Relaxed structures: amorphous B40W32Mo18Si10

A learned potential made each cell by melting and quenching, and DFT then relaxed it at 0 K.

A cell of the glass, with its volume free (40 B, 18 Mo, 10 Si and 32 W atoms), relaxed in r2SCAN:
100
Lattice="10.5683 0 0 0 10.5683 0 0 0 10.5683" pbc="T T T"
W 2.962 9.841 0.089
W 9.873 7.225 0.225
B 7.412 4.593 0.297
Mo 2.094 7.063 0.443
B 10.198 1.3 0.649
B 4.629 0.659 0.73
B 0.856 8.969 0.721
Si 5.524 3.704 0.919
W 6.203 9.518 0.943
B 0.879 2.454 0.981
W 9.56 3.68 0.962
B 8.47 5.656 1.023
W 3.081 2.339 1.05
B 7.286 0.901 1.159
Mo 9.272 9.93 1.222
B 8.714 1.678 1.391
Mo 4.342 7.546 1.654
Mo 1.283 0.45 1.893
B 8.431 7.062 1.974
B 2.247 8.819 1.959
Si 1.173 5.622 2.186
Mo 6.518 5.811 2.339
W 3.548 4.789 2.497
Mo 7.205 2.891 2.613
Mo 0.046 7.986 2.671
W 3.799 10.496 2.731
B 7.483 9.154 2.826
Si 6.264 0.465 2.999
Si 4.75 2.459 3.023
Mo 1.027 3.213 2.99
Mo 9.497 5.338 3.09
B 9.372 3.08 3.157
B 2.727 1.847 3.365
B 10.448 10.165 3.421
B 1.602 9.418 3.512
B 8.918 9.589 3.542
W 2.526 7.309 3.718
B 4.629 6.35 3.759
W 5.484 8.541 3.771
W 8.181 7.367 4.191
B 6.216 6.44 4.61
B 0.149 6.912 4.631
W 1.31 0.723 4.7
W 9.381 1.625 4.738
W 5.347 4.353 4.709
Si 6.726 1.972 4.934
Mo 8.129 4.187 4.883
Si 1.122 5.076 4.891
B 3.321 5.453 4.859
B 3.608 1.116 4.979
W 7.445 10.069 5.139
W 3.104 9.36 5.229
W 2.694 3.198 5.291
W 10.123 8.97 5.423
B 6.534 7.934 5.644
B 0.55 2.365 6.049
W 4.487 7.163 6.018
Si 5.148 10.415 6.036
B 9.668 3.263 6.334
B 8.152 8.084 6.311
W 9.699 5.863 6.373
B 6.648 3.764 6.533
Mo 1.606 7.263 6.567
W 4.951 2.334 6.73
B 1.42 9.461 6.748
W 7.026 6.024 6.827
W 2.346 0.94 7.138
B 8.32 9.722 7.107
W 7.885 1.898 7.15
B 8.334 4.089 7.204
Mo 3.798 4.968 7.161
W 10.237 0.257 7.437
Mo 0.977 4.117 7.523
B 2.964 2.937 7.724
W 6.376 8.539 7.773
Mo 3.726 9.266 7.896
B 5.354 6.384 8.342
W 9.108 7.937 8.315
B 6.219 1.314 8.514
Si 3.006 6.938 8.543
B 4.323 3.532 8.658
Mo 6.328 4.198 8.711
Si 0.627 6.38 8.732
B 9.383 1.655 8.93
W 1.006 9.079 9.037
B 5.6 10.191 9.065
W 4.105 1.399 9.243
B 10.102 3.264 9.197
W 9.005 5.153 9.152
W 7.893 10.46 9.207
B 2.831 3.495 9.42
W 1.139 1.7 9.483
B 10.076 0.218 9.758
Si 4.721 8.049 9.825
Mo 7.59 2.517 10.124
W 4.132 5.32 10.123
Mo 6.859 6.717 10.15
B 6.087 0.845 10.308
B 8.099 8.568 10.303
Mo 1.218 4.5 10.418

A cell of the glass, with its volume free (40 B, 18 Mo, 10 Si and 32 W atoms), relaxed in r2SCAN:
100
Lattice="10.6063 0 0 0 10.6063 0 0 0 10.6063" pbc="T T T"
W 0.683 2.948 0.211
W 5.373 0.632 0.257
Mo 5.764 6.722 0.342
Mo 8.204 7.947 0.587
W 0.586 6.888 0.883
B 9.207 0.813 1.057
B 1.429 8.999 1.112
B 2.26 1.724 1.303
B 2.439 3.505 1.278
W 9.344 4.639 1.343
Si 4.065 4.872 1.324
W 3.237 7.343 1.311
Mo 6.424 4.228 1.352
B 6.704 9.483 1.373
B 5 8.984 1.611
W 7.503 1.867 1.712
B 7.604 6.089 1.68
B 10.27 8.663 1.809
B 9.667 2.426 1.881
W 3.186 10.293 1.977
Mo 0.449 0.17 2.159
W 3.931 2.48 2.516
W 8.457 9.892 2.723
Mo 2.14 5.18 2.838
W 5.761 0.233 2.907
Mo 0.949 2.804 3.026
W 9.364 6.884 2.985
W 6.549 7.8 3.019
W 1.731 8.198 3.342
B 9.526 1.59 3.429
B 10.301 8.892 3.618
Si 6.084 2.675 3.729
W 8.487 3.592 3.697
Si 4.208 6.555 3.7
Si 6.389 5.297 3.776
B 3.575 0.745 4.046
B 2.21 10.252 4.035
W 4.303 8.998 4.241
B 2.763 2.343 4.414
W 10.487 4.867 4.489
B 6.7 9.632 4.492
Si 10.32 0.125 4.61
W 4.126 4.252 4.719
B 1.811 3.838 4.795
Mo 7.856 1.095 4.914
W 8.694 8.723 5.115
W 0.406 7.17 5.436
Mo 8.094 6.115 5.459
W 10.541 2.291 5.708
W 5.313 0.489 5.838
Si 1.857 9.067 5.817
Mo 6.122 7.877 5.93
Mo 6.492 3.66 5.956
W 3.195 6.912 5.992
B 2.841 3.051 6.059
Mo 2.538 0.802 6.198
B 7.15 9.877 6.167
B 4.491 2.591 6.394
B 10.376 8.894 6.72
B 0.528 10.573 6.704
W 1.54 4.82 6.902
B 9.423 7.327 6.937
Si 3.991 9.155 6.923
B 9.761 5.52 6.951
B 6.439 5.673 6.985
Si 8.404 2.513 7.25
B 1.652 2.588 7.187
B 8.085 4.75 7.222
W 9.001 10.509 7.245
Mo 4.077 4.435 7.605
W 5.905 2.035 8.124
W 5.035 7.027 8.138
W 6.217 9.894 8.143
B 2.716 6.436 8.207
B 9.494 8.467 8.254
W 0.145 1.567 8.41
Mo 7.877 6.821 8.448
Si 3.969 0.522 8.49
B 2.363 1.674 8.496
W 0.317 6.725 8.618
B 1.94 3.324 8.754
Mo 9.369 4.183 8.959
Mo 6.467 4.493 8.958
B 8.156 9.177 9.149
B 6.571 8.19 9.532
Mo 8.134 1.117 9.593
B 4.568 5.204 9.731
Si 1.945 8.268 9.713
B 3.689 6.809 9.814
W 4.29 9.029 9.943
Mo 3.912 2.806 9.971
W 2.259 5.127 10.02
Mo 10.292 9.339 10.137
W 1.993 0.306 10.233
B 6.412 2.56 10.304
B 0.065 5.195 10.296
B 6.985 9.764 10.315
B 7.914 3.499 10.45
B 10.388 0.896 10.468
B 7.83 5.534 10.498

A cell of the glass, with its volume free (40 B, 18 Mo, 10 Si and 32 W atoms), relaxed in r2SCAN:
100
Lattice="10.5868 0 0 0 10.5868 0 0 0 10.5868" pbc="T T T"
W 5.686 2.272 0.149
B 0.39 9.668 0.155
B 4.926 10.428 0.406
B 9.446 5.762 0.72
W 8.589 10.053 0.802
Mo 7.743 7.452 0.887
Mo 5.141 7.912 0.882
B 1.335 3.206 0.998
W 10.463 7.69 0.965
W 0.42 1.131 1.053
Mo 3.038 1.684 1.154
Mo 7.766 4.501 1.167
B 6.352 9.893 1.285
Mo 2.344 9.291 1.433
B 2.644 3.809 1.946
Mo 0.715 5.155 1.931
B 1.761 7.153 1.938
Mo 3.679 6.049 2.039
B 0.123 9.698 1.972
Mo 8.634 2.179 2.075
Mo 4.924 3.699 2.165
B 7.211 0.471 2.398
B 6.405 2.072 2.545
Si 6.255 6.115 2.512
W 4.762 0.286 2.715
B 9.28 8.589 2.683
B 4.607 8.288 3.021
W 8.862 6.323 3.086
W 7.001 8.876 3.133
B 9.424 4.13 3.183
Mo 0.777 2.809 3.346
B 1.962 6.217 3.417
Mo 9.451 0.09 3.537
W 1.795 0.302 3.572
Si 3.312 2.311 3.641
W 0.907 8.201 3.629
B 3.24 9.189 3.569
W 7.159 3.915 3.896
Si 4.883 5.108 4.29
W 6.761 1.069 4.567
Si 9.259 2.39 4.764
W 3.378 7.031 4.833
W 0.568 5.551 5.039
W 6.725 6.811 4.999
B 2.555 9.231 5.133
W 5.125 9.167 5.057
Mo 9.125 8.147 5.151
B 7.342 9.477 5.313
Si 0.357 10.084 5.437
Si 5.352 3.123 5.522
B 0.578 3.242 5.467
Mo 2.822 3.937 5.479
Si 8.687 5.115 5.531
W 4.1 0.996 5.773
W 8.647 0.342 6.381
W 1.199 7.805 6.356
B 5.252 7.383 6.487
Mo 7.588 3.068 6.614
B 2.457 5.962 6.614
B 6.233 1.259 6.827
W 1.225 1.431 6.833
B 8.251 6.712 6.826
B 3.054 2.612 7.034
B 9.884 9.014 7.095
B 9.814 7.16 7.247
B 5.13 8.942 7.226
W 10.02 3.343 7.308
Mo 3.026 9.464 7.379
W 6.487 5.593 7.481
W 7.214 8.548 7.482
B 0.816 9.892 7.488
B 3.358 1.215 7.938
W 5.004 2.927 8.035
Mo 0.907 5.439 8.164
B 2.393 7.303 8.169
B 3.049 5.693 8.44
B 4.576 5.03 8.55
W 4.651 7.301 8.57
W 5.222 0.01 8.675
W 7.528 1.487 8.768
Si 1.673 2.981 8.764
Mo 9.661 10.475 8.845
W 0.362 8.124 8.945
Si 7.509 3.998 9.1
W 8.704 6.361 9.121
B 0.114 1.785 9.244
B 7.472 9.892 9.251
W 1.924 0.322 9.41
B 6.627 7.279 9.495
B 3.576 1.962 9.588
B 8.508 8.532 9.6
Si 3.51 9.059 9.913
W 3.204 4.188 10.247
B 0.205 5.958 10.17
W 10.119 3.752 10.25
B 6.549 0.147 10.406
B 9.244 1.566 10.362
Mo 5.733 5.375 10.412
W 2.344 6.773 10.404
B 8.043 2.699 10.552

A cell of the glass, with its volume free (40 B, 18 Mo, 10 Si and 32 W atoms), relaxed in r2SCAN:
100
Lattice="10.5689 0 0 0 10.5689 0 0 0 10.5689" pbc="T T T"
B 5.568 1.367 0.004
W 3.926 3.17 0.135
W 3.435 0.499 0.188
B 7.939 3.924 0.216
W 9.434 5.677 0.22
Mo 5.927 5.749 0.428
Mo 0.076 0.55 0.495
W 4.003 8.205 0.452
B 0.73 4.49 0.612
W 1.401 6.741 0.72
B 2.45 4.731 0.805
B 7.699 9.289 0.83
W 9.9 8.512 0.957
Si 1.588 2.526 1.172
Mo 6.513 2.76 1.507
Si 7.724 7.164 1.521
Mo 9.577 3.281 1.832
Mo 5.976 10.423 1.789
B 7.716 4.775 1.962
B 3.916 9.9 2.026
B 4.524 3.643 2.262
W 3.835 5.75 2.272
W 1.874 9.36 2.375
Mo 8.477 1.009 2.549
B 10.235 10.084 2.514
B 5.978 4.6 2.557
Si 5.199 8.069 2.612
W 3.532 1.639 2.769
W 1.324 4.603 2.825
Mo 9.615 6.017 2.924
B 1.576 7.075 2.935
W 8.337 8.987 3.146
W 0.727 1.362 3.232
B 3.251 3.926 3.489
Si 5.968 1.475 3.647
Mo 6.647 6.329 3.611
W 7.787 3.649 4.027
B 0.27 9.645 4.076
B 6.623 10.134 4.088
B 9.397 2.025 4.247
Mo 4.357 9.791 4.221
B 2.376 0.313 4.344
B 0.9 6.359 4.325
B 8.494 7.355 4.378
W 5.103 3.682 4.527
B 4.426 7.495 4.562
W 2.063 8.369 4.84
W 2.917 5.63 5.017
B 9.939 6.646 4.963
Si 8.466 0.098 5.068
B 0.247 2.208 5.231
Mo 2.381 2.75 5.154
W 10.531 4.393 5.239
Si 5.353 5.998 5.774
Mo 6.572 8.467 5.788
W 9.649 8.64 5.852
Mo 0.727 0.24 5.982
Mo 6.231 0.846 6.019
W 8.085 6.034 5.98
B 8.569 4.02 6.071
Si 3.449 0.209 6.213
B 4.508 2.283 6.219
Mo 8.987 2.024 6.515
B 1.732 4.62 6.711
W 6.595 3.542 6.772
W 0.635 6.607 6.789
B 1.28 8.827 6.917
B 3.088 2.019 7.171
W 4.011 4.18 7.341
B 2.7 6 7.27
B 8.09 7.784 7.445
W 0.971 2.705 7.513
B 5.761 9.828 7.516
W 7.989 10.085 7.803
Si 4.787 8.053 7.899
B 7.194 1.774 8.016
Mo 9.437 4.907 8.069
W 6.363 6.078 8.078
Mo 2.051 0.163 8.346
Mo 4.876 1.289 8.376
Si 10.097 0.79 8.516
B 8.237 3.044 8.631
W 2.373 7.711 8.605
W 10.32 8.814 8.59
B 2.914 2.4 8.809
Mo 1.988 4.871 9.118
B 0.256 6.557 9.114
B 3.756 9.542 9.094
B 4.451 5.049 9.343
W 6.154 3.504 9.381
B 7.729 5.161 9.514
B 1.568 1.891 9.739
B 5.773 7.54 9.717
W 7.977 7.651 9.651
W 10.178 3.082 9.786
W 6.058 9.723 9.782
B 8.677 9.843 10.007
W 7.96 1.426 10.198
Si 1.648 9.176 10.442
B 3.56 5.958 10.546

A cell of the glass, with its volume free (40 B, 18 Mo, 10 Si and 32 W atoms), relaxed in r2SCAN:
100
Lattice="10.5457 0 0 0 10.5457 0 0 0 10.5457" pbc="T T T"
Mo 1.044 3.939 0.036
B 8.912 9.993 0.012
B 4.322 1.321 0.135
W 7.64 2.949 0.099
B 7.632 8.856 0.051
B 6.747 5.034 0.156
W 9.194 5.456 0.172
B 0.707 6.327 0.415
B 4.672 7.851 0.816
B 5.835 9.125 0.849
B 5.553 2.139 0.887
B 5.833 3.793 1.069
B 2.227 5.645 1.123
W 4.653 5.627 1.144
W 6.986 7.142 1.133
Mo 9.739 8.137 1.053
W 2.22 0.933 1.192
W 9.684 1.198 1.191
B 9.415 3.594 1.457
B 1.5 7.18 1.738
Si 2.838 3.815 1.815
W 2.844 8.97 1.873
B 0.738 9.916 1.863
Si 7.224 1.85 2.147
W 7.589 9.88 2.126
W 4.924 0.365 2.161
Si 0.664 2.867 2.212
B 8.742 6.417 2.336
W 7.42 4.62 2.404
W 0.178 5.452 2.551
B 9.781 9.84 2.707
W 4.903 3.224 3.05
W 5.083 8.042 3.153
B 8.888 0.835 3.259
W 2.921 6.182 3.424
Si 7.646 7.87 3.4
B 5.231 5.49 3.461
Si 3.145 1.325 3.631
Mo 0.808 8.397 3.593
Mo 0.607 0.814 3.723
Mo 9.198 3.204 3.838
B 6.301 9.705 4.09
W 1.874 3.606 4.165
B 3.026 8.54 4.247
W 6.907 1.233 4.405
B 0.83 6.314 4.64
W 9.026 6.396 4.73
Mo 8.844 9.571 4.736
B 9.229 1.216 4.906
B 0.087 4.753 4.895
Si 6.282 6.694 4.851
W 6.808 4.238 4.97
B 2.103 7.289 5.187
B 1.918 9.913 5.171
Mo 4.332 10.214 5.173
W 3.885 4.564 5.454
Si 4.943 2.308 5.563
Si 0.13 2.613 5.666
Mo 2.42 1.549 6.071
W 4.158 7.525 6.068
Mo 0.363 8.145 6.307
B 8.554 8.099 6.336
B 5.398 5.622 6.369
Mo 6.655 9.337 6.434
Mo 10.527 0.208 6.494
Mo 8.126 1.954 6.62
W 9.069 4.519 6.569
W 1.342 5.415 6.706
B 9.357 6.833 7.158
W 7.115 6.525 7.289
Mo 6.146 3.783 7.533
B 4.617 9.359 7.452
W 2.332 9.633 7.635
Mo 4.951 1.07 7.716
Si 3.015 3.568 7.675
B 2.259 7.292 7.738
B 7.279 0.287 8.006
W 0.559 2.835 8.014
W 4.082 5.795 8.21
B 3.759 8.041 8.294
B 0.871 0.649 8.417
B 8.909 5.921 8.547
B 5.922 9.855 8.485
B 7.027 1.954 8.63
B 10.439 4.933 8.58
Mo 8.668 8.913 8.561
Si 8.835 3.534 8.737
Mo 0.27 7.258 8.926
W 9.236 0.982 8.999
Mo 2.777 1.554 9.094
B 5.995 5.446 9.162
W 5.861 7.845 9.278
B 7.461 6.213 9.532
Mo 4.764 3.429 9.685
B 0.705 1.595 9.959
W 4.037 9.758 9.966
W 0.861 9.808 10.109
W 6.659 0.386 10.197
B 3.074 4.95 10.168
W 2.702 7.315 10.17

A cell of the glass, with its volume free (40 B, 18 Mo, 10 Si and 32 W atoms), relaxed in r2SCAN:
100
Lattice="10.5557 0 0 0 10.5557 0 0 0 10.5557" pbc="T T T"
W 9.988 1.874 0.351
Mo 5.578 2.746 0.414
B 6.667 4.758 0.462
B 9.902 5.669 0.454
B 2.147 6.919 0.541
W 4.421 5.678 0.595
Mo 5.484 8.213 0.575
Si 3.649 10.03 0.803
Mo 8.477 7.66 1.009
B 7.208 9.455 0.995
Si 1.028 0.099 1.051
B 7.669 1.881 1.139
B 7.384 3.513 1.426
B 6.579 6.332 1.377
B 10.261 9.031 1.382
B 2.296 5.579 1.577
W 5.828 0.38 1.724
B 1.342 2.132 1.705
W 3.177 3.523 1.729
W 0.313 4.096 1.918
W 8.736 0.039 2.028
Mo 0.445 6.875 2.025
B 8.899 2.852 2.115
W 8.422 5.218 2.218
Mo 3.091 7.863 2.222
B 5.135 6.79 2.431
B 4.879 2.27 2.678
B 7.342 9.003 2.735
Mo 2.775 0.739 2.762
W 5.731 4.565 2.782
Si 5.214 8.781 3.319
B 1.727 2.903 3.396
Si 9.275 7.976 3.418
W 0.635 9.542 3.37
Mo 10.393 1.634 3.557
Mo 7.254 2.523 3.666
W 2.187 5.228 3.696
W 7.083 7.01 3.845
W 5.243 0.546 4.256
Si 1.334 7.471 4.343
B 7.685 4.792 4.358
W 3.795 2.984 4.527
W 9.937 5.591 4.479
W 4.347 6.659 4.514
Mo 8.292 10.12 4.705
B 1.816 1.812 4.933
W 3.163 9.159 4.957
Si 9.198 3.325 5.07
B 1.474 0.116 5.199
B 3.342 0.862 5.182
B 6.911 1.193 5.388
B 10.385 9.947 5.377
W 1.221 3.789 5.637
W 5.701 4.542 5.721
B 3.316 5.011 5.689
B 7.287 2.785 5.892
W 9.446 7.729 6.061
B 6.286 10.29 6.208
Si 6.609 7.17 6.29
W 10.387 1.462 6.356
B 4.558 10.383 6.463
B 10.279 5.409 6.613
Mo 1.665 6.629 6.62
B 7.648 9.14 6.704
B 9.304 9.996 6.73
Mo 5.185 2.001 6.788
W 8.064 5.14 6.817
W 4.277 6.607 7.128
Mo 2.541 1.306 7.186
B 8.798 2.927 7.16
Mo 0.939 9.483 7.295
W 7.747 0.937 7.415
Si 3.428 9.012 7.398
B 7.001 3.211 7.518
W 3.02 3.992 7.669
B 0.964 4.858 7.688
B 0.167 7.666 7.963
W 6.008 8.785 8.194
W 0.372 2.987 8.544
W 8.888 8.771 8.64
Si 9.981 0.549 8.732
Mo 5.609 4.503 8.659
B 6.217 2.142 8.807
W 9.811 5.875 8.766
B 4.346 2.499 8.909
B 3.665 5.642 9.033
Mo 4.628 0.269 9.214
B 5.121 6.73 9.188
Si 2.1 10.264 9.309
Mo 8.129 3.507 9.366
W 7.248 6.407 9.552
Mo 3.281 7.961 9.58
B 3.709 3.897 9.915
W 7.534 0.465 9.975
Mo 1.684 5.078 10.011
B 7.228 8.753 9.985
W 0.608 8.212 10.112
W 2.429 2.04 10.18
B 10.174 4.107 10.312
B 9.684 10.072 10.552
